Relaxed structures: Fm-3m NdS(100) on P4/mmm MnPt(001)

1 cell of NdS(100) on 1 of MnPt(001), with [01-1] along [110]; the film is strained by −1.5% and −1.5% in the plane and +0.5% along its normal. The learned potential PET-MAD placed the film on the substrate, for up to three pairs of terminations. DFT then relaxed up to 6 Å on each side of the interface, with the rest of the substrate held and the rest of the film rigid, and the same atoms of each slab alone.

The interface (8 Mn, 5 Nd, 8 Pt and 5 S atoms), relaxed in r2SCAN+rVV10:
26
Lattice="3.9959 0 0 0 3.9959 0 0 0 40.32" pbc="T T F"
Pt 1.998 0 6.584
Pt 0 1.998 6.584
Mn 0 0 8.408
Mn 1.998 1.998 8.408
Pt 1.998 0 10.233
Pt 0 1.998 10.233
Mn 0 0 12.057
Mn 1.998 1.998 12.057
Pt 1.998 0 13.881
Pt 0 1.998 13.881
Mn 0 0 15.697
Mn 1.998 1.998 15.697
Pt 1.998 0 17.557
Pt 0 1.998 17.557
Mn 0 0.002 19.364
Mn 1.997 1.997 19.364
Nd 2.008 3.987 22.285
S 0.01 1.989 22.694
S 2.008 3.988 25.351
Nd 0.01 1.99 25.506
S 0.01 1.99 28.326
Nd 2.007 3.988 28.326
Nd 0.009 1.995 31.294
S 2.006 3.994 31.275
Nd 2.006 0 34.123
S 0.009 1.999 34.396

The strained slab of Fm-3m NdS(100) alone (5 Nd and 5 S atoms), relaxed in r2SCAN+rVV10:
10
Lattice="3.9959 0 0 0 3.9959 0 0 0 25.6" pbc="T T F"
S 0.019 1.984 6.908
Nd 2.017 3.982 7.28
Nd 0.02 1.982 9.921
S 2.018 3.98 9.993
S 0.021 1.98 12.802
Nd 2.019 3.978 12.802
Nd 0.02 1.985 15.77
S 2.017 3.984 15.751
Nd 2.018 3.986 18.599
S 0.021 1.989 18.872

The interface (8 Mn, 5 Nd, 8 Pt and 5 S atoms), relaxed in r2SCAN+rVV10:
26
Lattice="3.9959 0 0 0 3.9959 0 0 0 43.2" pbc="T T F"
Mn 0 0 7.616
Mn 1.998 1.998 7.616
Pt 1.998 0 9.441
Pt 0 1.998 9.441
Mn 0 0 11.265
Mn 1.998 1.998 11.265
Pt 1.998 0 13.089
Pt 0 1.998 13.089
Mn 0 0 14.914
Mn 1.998 1.998 14.914
Pt 1.998 0.001 16.747
Pt 0 1.999 16.747
Mn 3.995 0.002 18.583
Mn 1.998 1.999 18.642
Pt 1.996 0.002 20.38
Pt 3.995 2 20.38
Nd 3.988 0.005 22.7
S 1.988 2.004 23.676
S 3.981 0.005 26.424
Nd 1.983 2.003 26.469
Nd 3.981 0.005 29.35
S 1.982 2.003 29.35
S 3.978 0.011 32.299
Nd 1.982 2.008 32.318
Nd 3.979 0.013 35.147
S 1.982 2.011 35.42
